Relaxed surfaces of MgZrLu3N5 (Cm)

Miller indices refer to the conventional cell with roughly a = 10.4 Å, b = 4.7 Å, c = 7.4 Å, beta = 135.0°. A slab's termination, or an adsorbate's site, needn't be the most stable one. Unless it was free, the lattice is the bulk crystal's, which may come from another functional.

A (010) slab (15 Lu, 5 Mg, 25 N and 5 Zr atoms), relaxed in r2SCAN:
50
Lattice="7.3493 0 0 -0.0342 7.4078 0 0 0 24.5042" pbc="T T F"
Lu 4.411 1.493 7.634
N 3.601 3.671 7.635
Lu 5.875 4.462 7.633
Lu 2.875 5.906 7.633
N 2.184 0.815 7.67
N 6.664 2.266 7.679
N 0.771 5.038 7.681
N 5.105 6.653 7.745
Mg 0.004 0.096 7.769
Zr 1.47 2.945 7.764
Lu 2.181 0.72 9.95
N 4.447 1.391 9.907
N 1.454 2.94 9.918
Mg 3.669 3.74 9.908
N 5.836 4.515 9.906
Lu 0.711 5.223 9.947
N 2.93 5.962 9.905
Zr 5.148 6.664 9.896
Lu 6.571 2.203 9.95
N 7.252 7.379 9.998
Mg 7.317 0.049 12.252
N 2.196 0.831 12.252
Lu 4.398 1.497 12.252
N 6.649 2.283 12.252
Zr 1.491 2.966 12.252
N 3.595 3.674 12.252
Lu 5.83 4.454 12.252
N 0.771 5.041 12.252
Lu 2.923 5.887 12.252
N 5.084 6.643 12.252
N 7.252 7.379 14.507
Lu 2.181 0.72 14.555
N 4.447 1.391 14.597
Lu 6.571 2.203 14.554
N 1.454 2.94 14.587
Mg 3.669 3.74 14.596
N 5.836 4.515 14.598
Lu 0.711 5.223 14.557
N 2.93 5.962 14.599
Zr 5.148 6.664 14.609
Mg 0.004 0.096 16.735
Zr 1.47 2.945 16.741
N 2.184 0.815 16.834
N 6.664 2.266 16.825
N 0.771 5.038 16.823
N 5.105 6.653 16.759
Lu 4.411 1.493 16.87
N 3.601 3.671 16.869
Lu 5.875 4.462 16.871
Lu 2.875 5.906 16.871

A (40-3) slab (15 Lu, 5 Mg, 25 N and 5 Zr atoms), relaxed in r2SCAN with the first 10 atoms held:
50
Lattice="4.6321 0 0 2.3161 11.7197 0 0 0 24.6505" pbc="T T F"
N 2.316 0.005 12.322
N 4.632 2.245 12.344
Lu 2.316 2.329 12.309
Lu 4.632 4.704 12.321
Mg 2.316 6.982 12.334
N 4.632 7.031 12.265
Lu 4.632 9.345 12.343
Zr 0 0.001 12.366
N 2.316 4.64 12.385
N 2.316 9.497 12.353
N 4.632 2.341 7.737
N 2.316 4.562 7.736
Lu 4.632 4.656 7.717
Lu 2.316 7.138 7.653
N 2.316 9.385 7.727
Lu 2.316 11.68 7.681
N 2.316 0.143 7.759
N 4.632 6.997 7.809
Mg 4.632 9.359 7.814
Zr 2.316 2.328 7.866
N 2.316 2.343 9.95
N 2.316 7.042 9.939
Mg 4.632 2.272 10.011
Lu 2.316 4.696 10.025
N 4.632 4.804 9.997
Zr 4.632 7.048 9.992
Lu 2.316 9.37 9.982
N 2.316 11.68 10.042
Lu 4.632 11.701 10.005
N 4.632 9.292 10.069
N 4.632 4.694 14.615
Lu 4.632 6.987 14.644
Lu 2.316 9.379 14.625
N 2.316 11.712 14.597
Mg 2.316 0.01 14.677
Lu 4.632 2.311 14.679
N 2.316 2.448 14.706
Zr 2.316 4.679 14.702
N 2.316 6.938 14.709
N 4.632 9.338 14.743
Mg 4.632 4.613 16.84
N 2.316 4.68 16.837
Zr 4.632 9.386 16.849
Lu 0 0.001 16.914
N 4.632 2.289 16.939
N 2.316 9.377 16.905
Lu 2.316 2.384 16.993
Lu 2.316 6.978 17.001
N 4.632 7.187 16.964
N 4.632 11.603 16.953

A (201) slab (15 Lu, 5 Mg, 25 N and 5 Zr atoms), relaxed in r2SCAN with the first 10 atoms held:
50
Lattice="4.6321 0 0 2.3161 11.6133 0 0 0 24.836" pbc="T T F"
N 2.316 2.315 12.308
Lu 4.632 2.351 12.392
Mg 2.316 4.649 12.357
N 4.632 4.717 12.406
Zr 4.632 6.938 12.409
N 2.316 6.983 12.412
N 4.632 9.242 12.359
Lu 2.316 9.306 12.423
Lu 4.632 11.607 12.376
N 2.316 11.597 12.528
Lu 4.632 2.326 7.73
N 4.632 4.615 7.724
Lu 2.316 4.748 7.688
N 2.316 11.496 7.683
Mg 4.632 6.998 7.842
N 2.316 7.053 7.809
Zr 2.316 9.241 7.838
N 4.632 9.271 7.807
Lu 4.632 11.57 7.76
N 2.316 2.28 7.86
N 2.316 9.279 9.946
Mg 4.632 0.01 9.989
N 2.316 0.06 10.044
Zr 2.316 2.293 10.033
N 4.632 2.321 10.011
N 2.316 4.599 9.977
Lu 4.632 4.656 10.039
Lu 2.316 6.93 10.061
Lu 4.632 9.31 10.075
N 4.632 6.951 10.218
Lu 2.316 2.322 14.744
N 4.632 2.285 14.654
Lu 4.632 4.643 14.713
Lu 2.316 7.024 14.746
N 4.632 6.959 14.691
N 2.316 0.032 14.79
Mg 4.632 9.312 14.795
N 2.316 9.362 14.763
Zr 2.316 11.596 14.77
N 2.316 4.63 14.902
N 4.632 0.011 16.92
Mg 4.632 2.367 16.923
N 2.316 2.42 17.008
Zr 2.316 4.572 16.993
N 4.632 4.657 17.036
N 2.316 6.912 17.017
Lu 2.316 9.316 17.037
Lu 2.316 0.057 17.079
Lu 4.632 6.987 17.062
N 4.632 9.302 17.111
